Relaxed structures: F-43m BAs(111)A on P63mc ZnO(0001)B

4 cells of BAs(111)A on 4 of ZnO(0001)B, with [1-10] along [11-20]; the film is strained by −4.4% and −4.4% in the plane and +1.0% along its normal. The learned potential PET-MAD placed the film on the substrate, for up to three pairs of terminations. DFT then relaxed up to 6 Å on each side of the interface, with the rest of the substrate held and the rest of the film rigid, and the same atoms of each slab alone.

The interface (32 As, 32 B, 36 O and 36 Zn atoms), relaxed in r2SCAN+rVV10:
136
Lattice="6.4641 0 0 3.232 5.5981 0 0 0 60.48" pbc="T T F"
O 6.467 0.006 7.706
Zn 1.461 0.849 8.733
Zn 5.008 0.848 8.731
Zn 3.236 3.92 8.73
O 3.234 1.876 9.165
Zn 6.466 3.741 9.368
O 6.464 1.903 9.625
O 4.874 4.66 9.63
O 8.056 4.659 9.627
Zn 3.234 1.869 11.244
Zn 6.466 1.839 11.574
Zn 4.822 4.685 11.579
Zn 8.108 4.684 11.576
O 1.668 0.968 12.11
O 4.8 0.967 12.109
O 3.234 3.676 12.109
O 6.465 3.735 12.146
Zn 1.616 0.933 14.089
Zn 4.848 0.933 14.089
Zn 3.232 3.732 14.089
Zn 6.464 3.732 14.089
O 3.232 1.866 14.715
O 6.464 1.866 14.715
O 4.848 4.665 14.715
O 8.08 4.665 14.715
Zn 3.232 1.866 16.69
Zn 6.464 1.866 16.69
Zn 4.848 4.665 16.69
Zn 8.08 4.665 16.69
O 1.616 0.933 17.316
O 4.848 0.933 17.316
O 3.232 3.732 17.316
O 6.464 3.732 17.316
Zn 1.616 0.933 19.291
Zn 4.848 0.933 19.291
Zn 3.232 3.732 19.291
Zn 6.464 3.732 19.291
O 3.232 1.866 19.917
O 6.464 1.866 19.917
O 4.848 4.665 19.917
O 8.08 4.665 19.917
Zn 3.232 1.866 21.892
Zn 6.464 1.866 21.892
Zn 4.848 4.665 21.892
Zn 8.08 4.665 21.892
O 1.616 0.933 22.517
O 4.848 0.933 22.517
O 3.232 3.732 22.517
O 6.464 3.732 22.517
Zn 1.616 0.933 24.493
Zn 4.848 0.933 24.493
Zn 3.232 3.732 24.493
Zn 6.464 3.732 24.493
O 3.232 1.866 25.118
O 6.464 1.866 25.118
O 4.848 4.665 25.118
O 8.08 4.665 25.118
Zn 3.195 1.841 27.056
Zn 6.501 1.841 27.056
Zn 4.848 4.705 27.056
Zn 8.08 4.662 27.12
O 4.848 0.986 27.684
O 3.281 3.7 27.684
O 6.416 3.7 27.681
O 1.616 0.929 27.89
Zn 4.852 1.148 29.624
Zn 3.426 3.619 29.624
Zn 6.277 3.618 29.621
Zn 1.619 0.928 29.845
As 8.082 4.66 30.436
O 3.215 1.85 30.653
O 6.486 1.85 30.651
O 4.851 4.681 30.652
B 3.237 1.862 32.127
B 6.463 1.861 32.126
B 4.85 4.655 32.127
B 8.081 4.658 32.407
As 4.847 2.791 32.924
As 0.021 0.005 32.994
As 3.206 0.005 32.995
As 1.614 2.763 32.995
B 0.016 0.002 35.038
B 3.21 0.002 35.038
B 1.613 2.768 35.038
B 4.845 2.79 34.996
As 4.844 0.926 35.748
As 3.231 3.721 35.748
As 6.458 3.721 35.748
As 1.612 0.924 35.792
B 1.613 0.924 37.815
B 4.845 0.924 37.815
B 3.229 3.723 37.815
B 6.461 3.723 37.815
As 3.228 1.857 38.543
As 6.461 1.857 38.543
As 4.845 4.656 38.543
As 8.077 4.656 38.543
B 3.229 1.857 40.602
B 6.461 1.857 40.602
B 4.845 4.656 40.602
B 8.077 4.656 40.602
As 1.613 2.79 41.331
As 4.845 2.79 41.331
As 3.229 5.589 41.331
As 6.461 5.589 41.331
B 1.613 2.79 43.39
B 4.845 2.79 43.39
B 3.229 5.589 43.39
B 6.461 5.589 43.39
As 1.612 0.924 44.118
As 4.845 0.924 44.118
As 3.228 3.723 44.118
As 6.461 3.723 44.118
B 1.613 0.924 46.177
B 4.845 0.924 46.177
B 3.229 3.723 46.177
B 6.461 3.723 46.177
As 3.228 1.857 46.906
As 6.461 1.857 46.906
As 4.845 4.656 46.906
As 8.077 4.656 46.906
B 8.077 4.654 48.853
B 3.234 1.859 49.004
B 6.453 1.859 49.005
B 4.845 4.648 49.005
As 8.076 2.828 49.705
As 6.495 5.571 49.705
As 9.659 5.57 49.707
As 4.843 2.79 49.756
B 8.078 3.617 51.59
B 7.177 5.175 51.593
B 8.977 5.177 51.594
B 4.84 2.787 51.795
As 4.841 0.967 52.839
As 3.264 3.705 52.835
As 6.421 3.699 52.831

The strained slab of F-43m BAs(111)A alone (32 As and 32 B atoms), relaxed in r2SCAN+rVV10:
64
Lattice="6.4641 0 0 3.232 5.5981 0 0 0 35.84" pbc="T T F"
As 6.458 5.585 6.831
B 3.225 1.637 8.343
B 5.029 4.76 8.344
B 7.887 4.759 8.343
B 6.457 1.852 8.759
As 1.651 2.81 8.925
As 4.799 2.809 8.925
As 3.226 5.536 8.925
As 6.459 5.585 9.476
B 1.62 2.79 11.118
B 4.836 2.79 11.118
B 3.228 5.575 11.118
B 6.459 5.585 11.415
As 1.581 0.937 11.918
As 4.873 0.936 11.918
As 3.227 3.718 11.867
As 6.459 3.684 11.918
B 1.613 0.92 13.971
B 4.845 0.92 13.971
B 3.229 3.72 13.971
B 6.461 3.72 13.971
As 3.229 1.853 14.7
As 6.461 1.853 14.7
As 4.845 4.653 14.7
As 8.077 4.653 14.7
B 3.229 1.853 16.759
B 6.461 1.853 16.759
B 4.845 4.652 16.759
B 8.077 4.652 16.759
As 1.613 2.787 17.487
As 4.845 2.787 17.487
As 3.229 5.586 17.487
As 6.461 5.586 17.487
B 1.613 2.787 19.546
B 4.845 2.787 19.546
B 3.229 5.585 19.546
B 6.461 5.585 19.546
As 1.613 0.92 20.275
As 4.845 0.92 20.275
As 3.229 3.72 20.275
As 6.461 3.72 20.275
B 1.613 0.92 22.334
B 4.845 0.92 22.334
B 3.229 3.72 22.334
B 6.461 3.72 22.334
As 3.229 1.853 23.062
As 6.461 1.853 23.062
As 4.845 4.653 23.062
As 8.077 4.653 23.062
B 8.078 4.65 25.009
B 3.234 1.856 25.16
B 6.453 1.855 25.161
B 4.845 4.644 25.162
As 4.843 2.787 25.912
As 8.076 2.824 25.861
As 6.495 5.567 25.862
As 9.66 5.567 25.863
B 8.078 3.614 27.746
B 7.178 5.171 27.749
B 8.978 5.174 27.75
B 4.84 2.783 27.951
As 4.841 0.964 28.995
As 3.265 3.701 28.991
As 6.422 3.695 28.987

The interface (32 As, 32 B, 36 O and 36 Zn atoms), relaxed in r2SCAN+rVV10:
136
Lattice="6.4641 0 0 3.232 5.5981 0 0 0 60.48" pbc="T T F"
O 6.467 0.006 7.457
Zn 1.461 0.849 8.485
Zn 5.008 0.848 8.483
Zn 3.236 3.92 8.481
O 3.234 1.876 8.916
Zn 6.466 3.741 9.12
O 6.464 1.903 9.376
O 4.874 4.66 9.381
O 8.056 4.659 9.379
Zn 3.234 1.869 10.995
Zn 6.466 1.839 11.326
Zn 4.822 4.685 11.33
Zn 8.108 4.684 11.328
O 1.668 0.968 11.862
O 4.8 0.967 11.86
O 3.234 3.676 11.861
O 6.465 3.735 11.897
Zn 1.616 0.933 13.841
Zn 4.848 0.933 13.841
Zn 3.232 3.732 13.841
Zn 6.464 3.732 13.841
O 3.232 1.866 14.466
O 6.464 1.866 14.466
O 4.848 4.665 14.466
O 8.08 4.665 14.466
Zn 3.232 1.866 16.442
Zn 6.464 1.866 16.442
Zn 4.848 4.665 16.442
Zn 8.08 4.665 16.442
O 1.616 0.933 17.067
O 4.848 0.933 17.067
O 3.232 3.732 17.067
O 6.464 3.732 17.067
Zn 1.616 0.933 19.043
Zn 4.848 0.933 19.043
Zn 3.232 3.732 19.043
Zn 6.464 3.732 19.043
O 3.232 1.866 19.668
O 6.464 1.866 19.668
O 4.848 4.665 19.668
O 8.08 4.665 19.668
Zn 3.232 1.866 21.644
Zn 6.464 1.866 21.644
Zn 4.848 4.665 21.644
Zn 8.08 4.665 21.644
O 1.616 0.933 22.269
O 4.848 0.933 22.269
O 3.232 3.732 22.269
O 6.464 3.732 22.269
Zn 1.616 0.933 24.245
Zn 4.848 0.933 24.245
Zn 3.232 3.732 24.245
Zn 6.464 3.732 24.245
O 3.232 1.866 24.87
O 6.464 1.866 24.87
O 4.848 4.665 24.87
O 8.08 4.665 24.87
Zn 3.252 1.874 26.832
Zn 6.446 1.874 26.832
Zn 4.849 4.64 26.832
Zn 8.082 4.662 26.813
O 1.617 0.93 27.459
O 4.849 0.931 27.487
O 3.234 3.728 27.487
O 6.465 3.728 27.486
Zn 4.848 0.601 29.441
Zn 1.618 0.927 29.371
Zn 2.951 3.889 29.441
Zn 6.75 3.891 29.44
O 3.256 1.873 30.059
O 6.443 1.873 30.056
O 4.85 4.633 30.057
B 3.246 1.867 31.528
B 6.456 1.867 31.523
B 4.851 4.646 31.524
As 4.852 2.793 32.336
As 8.085 2.852 32.326
As 6.519 5.564 32.325
As 9.636 5.556 32.325
B 1.619 2.79 34.366
B 4.851 2.791 34.379
B 3.233 5.589 34.366
B 6.466 5.59 34.366
As 1.618 0.924 35.097
As 4.851 0.926 35.107
As 3.236 3.723 35.107
As 6.467 3.724 35.106
B 1.617 0.924 37.16
B 4.849 0.924 37.16
B 3.233 3.723 37.16
B 6.465 3.723 37.16
As 3.233 1.857 37.888
As 6.465 1.857 37.888
As 4.849 4.656 37.888
As 8.081 4.656 37.888
B 3.233 1.857 39.947
B 6.465 1.857 39.947
B 4.849 4.656 39.947
B 8.081 4.656 39.947
As 1.617 2.79 40.676
As 4.849 2.79 40.676
As 3.233 5.589 40.676
As 6.465 5.589 40.676
B 1.617 2.79 42.735
B 4.849 2.79 42.735
B 3.233 5.589 42.735
B 6.465 5.589 42.735
As 1.617 0.924 43.463
As 4.849 0.924 43.463
As 3.233 3.723 43.463
As 6.465 3.723 43.463
B 1.617 0.924 45.522
B 4.849 0.924 45.522
B 3.233 3.723 45.522
B 6.465 3.723 45.522
As 3.233 1.857 46.251
As 6.465 1.857 46.251
As 4.849 4.656 46.251
As 8.081 4.656 46.251
B 6.465 1.838 48.308
B 3.233 1.856 48.294
B 4.836 4.664 48.309
B 8.096 4.664 48.31
As 4.858 2.796 48.996
As 8.071 2.795 48.995
As 6.466 5.58 48.998
As 3.235 5.589 49.148
B 4.914 2.826 51.007
B 8.016 2.828 51.006
B 6.469 5.514 51.011
B 3.236 5.59 51.496
As 1.734 0.992 51.859
As 4.737 0.991 51.86
As 3.234 3.593 51.856
As 6.466 3.723 51.989
B 3.236 1.858 52.984

The strained slab of F-43m BAs(111)A alone (32 As and 32 B atoms), relaxed in r2SCAN+rVV10:
64
Lattice="6.4641 0 0 3.232 5.5981 0 0 0 34.56" pbc="T T F"
B 3.182 1.817 6.847
B 6.536 1.817 6.847
B 4.859 4.722 6.847
As 8.09 2.959 6.959
As 6.626 5.497 6.958
As 9.563 5.501 6.996
As 4.858 2.785 7.166
B 1.619 2.795 9.117
B 3.214 5.568 9.132
B 6.48 5.572 9.117
B 4.853 2.782 9.259
As 1.615 0.912 9.827
As 4.847 0.898 9.882
As 3.219 3.719 9.882
As 6.484 3.724 9.879
B 1.618 0.915 11.931
B 4.85 0.915 11.931
B 3.234 3.714 11.931
B 6.466 3.714 11.931
As 3.234 1.848 12.66
As 6.466 1.848 12.66
As 4.85 4.647 12.66
As 8.082 4.647 12.66
B 3.234 1.848 14.719
B 6.466 1.848 14.719
B 4.85 4.647 14.719
B 8.082 4.647 14.719
As 1.618 2.781 15.447
As 4.85 2.781 15.447
As 3.234 5.58 15.447
As 6.466 5.58 15.447
B 1.618 2.781 17.506
B 4.85 2.781 17.506
B 3.234 5.58 17.506
B 6.466 5.58 17.506
As 1.618 0.915 18.235
As 4.85 0.915 18.235
As 3.234 3.714 18.235
As 6.466 3.714 18.235
B 1.618 0.915 20.294
B 4.85 0.915 20.294
B 3.234 3.714 20.294
B 6.466 3.714 20.294
As 3.234 1.848 21.022
As 6.466 1.848 21.022
As 4.85 4.647 21.022
As 8.082 4.647 21.022
B 3.233 1.846 23.066
B 6.466 1.829 23.08
B 4.837 4.655 23.081
B 8.097 4.655 23.081
As 1.608 2.786 23.767
As 4.859 2.787 23.767
As 6.466 5.571 23.77
As 3.235 5.58 23.92
B 4.915 2.817 25.779
B 8.017 2.819 25.778
B 6.469 5.505 25.782
B 3.236 5.58 26.267
As 1.734 0.983 26.631
As 4.738 0.981 26.632
As 3.235 3.584 26.627
As 6.467 3.714 26.761
B 3.237 1.849 27.756

The interface (32 As, 32 B, 36 O and 36 Zn atoms), relaxed in r2SCAN+rVV10:
136
Lattice="6.4641 0 0 3.232 5.5981 0 0 0 57.6" pbc="T T F"
Zn 3.262 1.895 6.675
Zn 6.437 1.898 6.68
Zn 4.85 4.635 6.679
O 1.617 0.942 6.934
O 4.85 0.963 6.947
O 3.241 3.739 6.947
O 6.46 3.741 6.951
Zn 4.848 0.887 8.882
Zn 3.189 3.76 8.885
Zn 6.507 3.761 8.888
Zn 1.617 0.937 9.019
O 3.239 1.874 9.561
O 6.459 1.873 9.561
O 4.848 4.663 9.562
O 8.081 4.67 9.6
Zn 3.232 1.866 11.536
Zn 6.464 1.866 11.536
Zn 4.848 4.665 11.536
Zn 8.08 4.665 11.536
O 1.616 0.933 12.162
O 4.848 0.933 12.162
O 3.232 3.732 12.162
O 6.464 3.732 12.162
Zn 1.616 0.933 14.137
Zn 4.848 0.933 14.137
Zn 3.232 3.732 14.137
Zn 6.464 3.732 14.137
O 3.232 1.866 14.762
O 6.464 1.866 14.762
O 4.848 4.665 14.762
O 8.08 4.665 14.762
Zn 3.232 1.866 16.738
Zn 6.464 1.866 16.738
Zn 4.848 4.665 16.738
Zn 8.08 4.665 16.738
O 1.616 0.933 17.363
O 4.848 0.933 17.363
O 3.232 3.732 17.363
O 6.464 3.732 17.363
Zn 1.616 0.933 19.339
Zn 4.848 0.933 19.339
Zn 3.232 3.732 19.339
Zn 6.464 3.732 19.339
O 3.232 1.866 19.964
O 6.464 1.866 19.964
O 4.848 4.665 19.964
O 8.08 4.665 19.964
Zn 3.232 1.866 21.94
Zn 6.464 1.866 21.94
Zn 4.848 4.665 21.94
Zn 8.08 4.665 21.94
O 1.616 0.933 22.565
O 4.848 0.933 22.565
O 3.232 3.732 22.565
O 6.464 3.732 22.565
Zn 1.602 0.94 24.505
Zn 4.868 0.941 24.505
Zn 3.233 3.729 24.55
Zn 6.466 3.712 24.505
O 3.235 1.828 25.17
O 4.88 4.68 25.172
O 8.051 4.682 25.171
O 6.467 1.865 25.294
Zn 3.239 1.785 27.096
Zn 4.912 4.696 27.097
Zn 8.018 4.703 27.096
Zn 6.469 1.863 27.218
O 3.23 3.725 27.342
O 1.62 0.928 28.022
O 4.854 0.931 28.024
O 6.467 3.729 28.022
Zn 3.238 3.729 29.228
B 1.623 0.93 29.519
B 4.86 0.934 29.525
B 6.47 3.73 29.519
As 6.467 5.593 30.31
As 6.463 0.073 30.354
As 4.915 2.752 30.355
As 8.008 2.751 30.354
B 6.464 0.003 32.39
B 4.856 2.787 32.391
B 8.07 2.787 32.391
B 6.463 5.591 32.37
As 3.231 1.857 33.107
As 6.462 1.858 33.141
As 4.848 4.658 33.107
As 8.078 4.659 33.107
B 3.23 1.858 35.173
B 6.462 1.858 35.173
B 4.846 4.657 35.173
B 8.079 4.657 35.173
As 1.614 0.925 35.901
As 4.846 0.925 35.901
As 3.23 3.724 35.901
As 6.462 3.724 35.901
B 1.614 0.925 37.96
B 4.846 0.925 37.96
B 3.23 3.724 37.96
B 6.462 3.724 37.96
As 1.614 2.791 38.689
As 4.846 2.791 38.689
As 3.23 5.59 38.689
As 6.462 5.59 38.689
B 1.614 2.791 40.748
B 4.846 2.791 40.748
B 3.23 5.59 40.748
B 6.462 5.59 40.748
As 3.23 1.858 41.476
As 6.462 1.858 41.476
As 4.846 4.657 41.476
As 8.078 4.657 41.476
B 3.23 1.858 43.535
B 6.462 1.858 43.535
B 4.846 4.657 43.535
B 8.079 4.657 43.535
As 1.614 0.925 44.264
As 4.846 0.925 44.264
As 3.23 3.724 44.264
As 6.462 3.724 44.264
B 1.614 0.926 46.307
B 4.846 0.944 46.321
B 3.245 3.716 46.323
B 6.449 3.716 46.322
As 8.079 2.8 47.011
As 6.471 5.584 47.009
As 9.684 5.585 47.008
As 4.848 2.791 47.161
B 8.082 2.866 49.024
B 6.527 5.554 49.02
B 9.629 5.552 49.019
B 4.849 2.79 49.509
As 3.119 1.792 49.873
As 6.579 1.789 49.872
As 4.847 4.787 49.869
As 8.079 4.657 50.002
B 1.617 0.924 50.997
